Relaxed surfaces of Ca2SiAl3 (P6/mmm)

Miller indices refer to the conventional cell with roughly a = 8.6 Å, c = 4.2 Å. A slab's termination, or an adsorbate's site, needn't be the most stable one. Unless it was free, the lattice is the bulk crystal's, which may come from another functional.

A (20-21) slab (18 Al, 12 Ca and 6 Si atoms), relaxed in RPBE with the first 12 atoms held:
36
Lattice="8.7187 0 0 4.3594 11.7178 0 0 0 21.8314" pbc="T T F"
Al 4.359 1.927 10.397
Si 8.719 1.896 10.435
Al 6.497 7.739 10.453
Al 10.941 7.739 10.453
Ca 2.18 4.42 10.916
Ca 6.539 4.42 10.916
Ca 4.359 10.278 10.916
Ca 8.719 10.278 10.916
Al 2.137 1.1 11.378
Al 6.582 1.1 11.378
Si 4.359 6.944 11.397
Al 8.719 6.912 11.434
Al 2.242 4.628 7.67
Al 6.476 4.628 7.67
Si 4.359 10.428 7.699
Al 8.719 10.58 7.658
Ca 2.062 1.089 8.054
Ca 6.657 1.089 8.054
Ca 4.359 6.998 8.063
Ca 8.719 6.965 8.098
Si 4.359 3.552 8.459
Al 8.719 3.583 8.518
Al 6.493 9.494 8.456
Al 10.944 9.494 8.456
Al 4.359 5.256 13.314
Si 8.719 5.287 13.372
Al 6.493 11.063 13.375
Al 10.944 11.063 13.375
Ca 4.359 1.874 13.733
Ca 8.719 1.842 13.768
Ca 6.421 7.75 13.777
Ca 11.016 7.75 13.777
Si 4.359 10.129 14.132
Al 2.117 4.212 14.162
Al 6.602 4.212 14.162
Al 8.719 9.977 14.173

A (20-21) slab (18 Al, 12 Ca and 6 Si atoms), relaxed in RPBE with the first 20 atoms held:
36
Lattice="8.7187 0 0 4.3594 11.7178 0 0 0 21.8314" pbc="T T F"
Al 2.242 4.628 6.42
Al 6.476 4.628 6.42
Si 4.359 10.428 6.449
Al 8.719 10.58 6.408
Ca 2.062 1.089 6.804
Ca 6.657 1.089 6.804
Ca 4.359 6.998 6.813
Ca 8.719 6.965 6.848
Si 4.359 3.552 7.209
Al 6.493 9.494 7.206
Al 10.944 9.494 7.206
Al 8.719 3.583 7.268
Al 4.359 1.927 9.147
Si 8.719 1.896 9.185
Al 6.497 7.739 9.203
Al 10.941 7.739 9.203
Ca 2.18 4.42 9.666
Ca 6.539 4.42 9.666
Ca 4.359 10.278 9.666
Ca 8.719 10.278 9.666
Al 2.125 1.141 10.228
Al 6.594 1.141 10.228
Si 4.359 6.934 10.182
Al 8.719 6.991 10.362
Al 4.359 5.214 12.068
Al 6.493 11.022 12.14
Al 10.944 11.022 12.14
Si 8.719 5.246 12.184
Ca 4.359 1.84 12.507
Ca 8.719 1.809 12.584
Ca 6.382 7.72 12.557
Ca 11.056 7.72 12.557
Al 2.124 4.169 12.925
Al 6.595 4.169 12.925
Al 8.719 9.883 12.886
Si 4.359 10.112 12.92

A (20-21) slab with O added as an adsorbate (18 Al, 12 Ca, 1 O and 6 Si atoms), relaxed in RPBE with the first 20 atoms held:
37
Lattice="8.7187 0 0 4.3594 11.7178 0 0 0 21.8314" pbc="T T F"
Al 2.242 4.628 6.42
Al 6.476 4.628 6.42
Si 4.359 10.428 6.449
Al 8.719 10.58 6.408
Ca 2.062 1.089 6.804
Ca 6.657 1.089 6.804
Ca 4.359 6.998 6.813
Ca 8.719 6.965 6.848
Si 4.359 3.552 7.209
Al 6.493 9.494 7.206
Al 10.944 9.494 7.206
Al 8.719 3.583 7.268
Al 4.359 1.927 9.147
Si 8.719 1.896 9.185
Al 6.497 7.739 9.203
Al 10.941 7.739 9.203
Ca 2.18 4.42 9.666
Ca 6.539 4.42 9.666
Ca 4.359 10.278 9.666
Ca 8.719 10.278 9.666
Al 6.59 1.008 10.096
Si 4.358 6.916 10.187
Al 2.123 1.229 10.345
Al 8.706 7.035 10.418
Al 4.333 5.189 12.037
Al 10.93 10.869 11.989
Si 8.836 5.275 12.214
Al 6.469 11.021 12.162
Ca 11.056 7.667 12.6
Ca 6.3 7.764 12.579
Ca 8.475 1.755 12.736
Ca 4.657 1.862 12.652
Al 8.694 9.781 12.82
Al 2.154 3.985 12.906
Al 6.646 4.393 12.939
Si 4.329 10.105 12.959
O 6.583 2.715 13.46

A (20-21) slab with O added as an adsorbate (18 Al, 12 Ca, 1 O and 6 Si atoms), relaxed in RPBE with the first 20 atoms held:
37
Lattice="8.7187 0 0 4.3594 11.7178 0 0 0 21.8314" pbc="T T F"
Al 2.242 4.628 6.42
Al 6.476 4.628 6.42
Si 4.359 10.428 6.449
Al 8.719 10.58 6.408
Ca 2.062 1.089 6.804
Ca 6.657 1.089 6.804
Ca 4.359 6.998 6.813
Ca 8.719 6.965 6.848
Si 4.359 3.552 7.209
Al 6.493 9.494 7.206
Al 10.944 9.494 7.206
Al 8.719 3.583 7.268
Al 4.359 1.927 9.147
Si 8.719 1.896 9.185
Al 6.497 7.739 9.203
Al 10.941 7.739 9.203
Ca 2.18 4.42 9.666
Ca 6.539 4.42 9.666
Ca 4.359 10.278 9.666
Ca 8.719 10.278 9.666
Al 6.592 1.101 10.165
Al 2.131 1.159 10.232
Si 4.35 6.961 10.228
Al 8.712 6.993 10.341
Si 8.898 5.221 12.083
Al 10.935 11.106 12.148
Al 4.317 5.308 12.157
Al 6.474 11.126 12.189
Ca 4.412 1.875 12.493
Ca 8.675 1.908 12.512
Ca 6.376 7.848 12.626
Ca 10.969 7.832 12.556
Al 8.71 10.018 12.945
Si 4.341 10.185 12.924
Al 2.157 4.148 13.07
Al 6.712 4.368 13.104
O 5.657 5.819 13.299
